Relaxed structures: P63/mmc Mg(0001) on F-43m SiGe(110)

10 cells of Mg(0001) on 4 of SiGe(110), with [1-100] along [001]; the film is strained by +1.6% and −0.4% in the plane and −0.1% along its normal. The learned potential PET-MAD placed the film on the substrate, for up to three pairs of terminations. DFT then relaxed up to 6 Å on each side of the interface, with the rest of the substrate held and the rest of the film rigid, and the same atoms of each slab alone.

The interface (Ge48H8Mg50Si48), relaxed in r2SCAN+rVV10:
154
Lattice="0 5.5305 0 -15.6426 0 0 0 0 50.4" pbc="T T F"
H -15.629 0.519 7.6
H -11.718 0.519 7.6
H -7.807 0.519 7.6
H -3.897 0.519 7.6
H -13.681 3.64 7.57
H -9.77 3.64 7.57
H -5.859 3.64 7.57
H -1.949 3.64 7.57
Si -15.635 1.399 8.807
Si -11.725 1.399 8.807
Si -7.814 1.399 8.807
Si -3.903 1.399 8.807
Ge -13.68 2.748 8.822
Ge -9.769 2.748 8.822
Ge -5.858 2.748 8.822
Ge -1.948 2.748 8.822
Ge -15.635 0.002 10.742
Ge -11.725 0.002 10.742
Ge -7.814 0.002 10.742
Ge -3.903 0.002 10.742
Si -13.681 4.153 10.742
Si -9.771 4.153 10.742
Si -5.86 4.153 10.742
Si -1.95 4.153 10.742
Si -15.64 1.384 12.695
Si -11.729 1.384 12.695
Si -7.819 1.384 12.695
Si -3.908 1.384 12.695
Ge -13.683 2.767 12.697
Ge -9.773 2.767 12.697
Ge -5.862 2.767 12.697
Ge -1.952 2.767 12.697
Ge -11.732 0 14.651
Ge -7.821 0 14.651
Ge -3.911 0 14.651
Ge 0 0 14.651
Si -13.687 4.148 14.651
Si -9.777 4.148 14.651
Si -5.866 4.148 14.651
Si -1.955 4.148 14.651
Si -11.732 1.383 16.606
Si -7.821 1.383 16.606
Si -3.911 1.383 16.606
Si 0 1.383 16.606
Ge -13.687 2.765 16.606
Ge -9.777 2.765 16.606
Ge -5.866 2.765 16.606
Ge -1.955 2.765 16.606
Ge -11.732 0 18.561
Ge -7.821 0 18.561
Ge -3.911 0 18.561
Ge 0 0 18.561
Si -13.687 4.148 18.561
Si -9.777 4.148 18.561
Si -5.866 4.148 18.561
Si -1.955 4.148 18.561
Si -11.732 1.383 20.517
Si -7.821 1.383 20.517
Si -3.911 1.383 20.517
Si 0 1.383 20.517
Ge -13.687 2.765 20.517
Ge -9.777 2.765 20.517
Ge -5.866 2.765 20.517
Ge -1.955 2.765 20.517
Ge -11.732 0 22.472
Ge -7.821 0 22.472
Ge -3.911 0 22.472
Ge 0 0 22.472
Si -13.687 4.148 22.472
Si -9.777 4.148 22.472
Si -5.866 4.148 22.472
Si -1.955 4.148 22.472
Si -11.732 1.383 24.427
Si -7.821 1.383 24.427
Si -3.911 1.383 24.427
Si 0 1.383 24.427
Ge -13.687 2.765 24.427
Ge -9.777 2.765 24.427
Ge -5.866 2.765 24.427
Ge -1.955 2.765 24.427
Ge -7.823 0.007 26.383
Ge -3.91 0.006 26.383
Si -13.688 4.125 26.382
Si -9.779 4.14 26.385
Si -1.955 4.14 26.385
Si -5.867 4.168 26.38
Ge -11.729 5.507 26.379
Ge -0.004 5.506 26.379
Si -7.809 1.444 28.3
Si -3.925 1.443 28.301
Ge -13.689 2.65 28.27
Ge -9.803 2.753 28.34
Ge -1.931 2.751 28.339
Si -11.721 1.305 28.364
Si -0.013 1.304 28.364
Ge -5.867 2.844 28.374
Ge -7.877 0.179 30.304
Ge -3.858 0.176 30.305
Si -13.689 3.876 30.288
Si -9.723 4.078 30.347
Si -2.013 4.075 30.345
Si -5.869 4.231 30.394
Ge -15.576 5.474 30.381
Ge -11.804 5.476 30.381
Mg -5.873 2.036 32.209
Mg -9.039 2.104 32.267
Mg -2.706 2.104 32.267
Mg -15.222 2.185 32.266
Mg -12.166 2.184 32.266
Mg -7.441 4.751 32.732
Mg -4.305 4.752 32.733
Mg -13.694 5.034 32.672
Mg -10.58 4.931 32.763
Mg -1.165 4.932 32.761
Mg -13.694 1.334 35.001
Mg -7.428 1.337 34.975
Mg -4.319 1.338 34.974
Mg -10.555 1.355 35.004
Mg -1.191 1.355 35.004
Mg -15.247 4.046 35.093
Mg -12.142 4.047 35.094
Mg -2.752 4.056 35.15
Mg -8.993 4.056 35.15
Mg -5.873 4.062 35.168
Mg -15.259 2.275 37.595
Mg -12.13 2.275 37.595
Mg -9.002 2.275 37.595
Mg -5.873 2.275 37.595
Mg -2.745 2.275 37.595
Mg -13.694 5.04 37.595
Mg -10.566 5.04 37.595
Mg -7.437 5.04 37.595
Mg -4.309 5.04 37.595
Mg -1.18 5.04 37.595
Mg -13.693 1.328 40.185
Mg -10.565 1.328 40.185
Mg -7.436 1.328 40.185
Mg -4.308 1.328 40.185
Mg -1.179 1.328 40.185
Mg -15.257 4.093 40.185
Mg -12.129 4.093 40.185
Mg -9 4.093 40.185
Mg -5.872 4.093 40.185
Mg -2.743 4.093 40.185
Mg -15.258 2.274 42.794
Mg -12.13 2.274 42.794
Mg -9.001 2.274 42.794
Mg -5.873 2.274 42.794
Mg -2.744 2.274 42.794
Mg -13.694 5.039 42.794
Mg -10.566 5.039 42.794
Mg -7.437 5.039 42.794
Mg -4.309 5.039 42.794
Mg -1.18 5.039 42.794

The strained slab of P63/mmc Mg(0001) alone (Mg50), relaxed in r2SCAN+rVV10:
50
Lattice="0 5.5305 0 -15.6426 0 0 0 0 24" pbc="T T F"
Mg -15.265 2.207 6.807
Mg -12.135 2.206 6.806
Mg -9.008 2.206 6.805
Mg -5.88 2.205 6.805
Mg -2.751 2.209 6.806
Mg -13.7 4.972 6.808
Mg -10.571 4.97 6.805
Mg -7.444 4.969 6.805
Mg -4.316 4.974 6.804
Mg -1.187 4.973 6.803
Mg -13.696 1.26 9.414
Mg -10.569 1.254 9.413
Mg -7.44 1.255 9.413
Mg -4.312 1.254 9.415
Mg -1.183 1.255 9.413
Mg -15.263 4.025 9.414
Mg -12.134 4.021 9.414
Mg -9.004 4.018 9.415
Mg -5.876 4.02 9.412
Mg -2.748 4.02 9.413
Mg -15.26 2.208 11.997
Mg -12.132 2.208 11.997
Mg -9.003 2.208 11.997
Mg -5.874 2.208 11.997
Mg -2.746 2.208 11.997
Mg -13.696 4.973 11.997
Mg -10.567 4.973 11.997
Mg -7.439 4.973 11.997
Mg -4.31 4.973 11.997
Mg -1.182 4.973 11.997
Mg -13.694 1.261 14.587
Mg -10.566 1.261 14.587
Mg -7.437 1.261 14.587
Mg -4.309 1.261 14.587
Mg -1.18 1.261 14.587
Mg -15.259 4.027 14.587
Mg -12.13 4.027 14.587
Mg -9.002 4.027 14.587
Mg -5.873 4.027 14.587
Mg -2.745 4.027 14.587
Mg -15.26 2.207 17.197
Mg -12.131 2.207 17.197
Mg -9.003 2.207 17.197
Mg -5.874 2.207 17.197
Mg -2.746 2.207 17.197
Mg -13.695 4.972 17.197
Mg -10.567 4.972 17.197
Mg -7.438 4.972 17.197
Mg -4.31 4.972 17.197
Mg -1.181 4.972 17.197
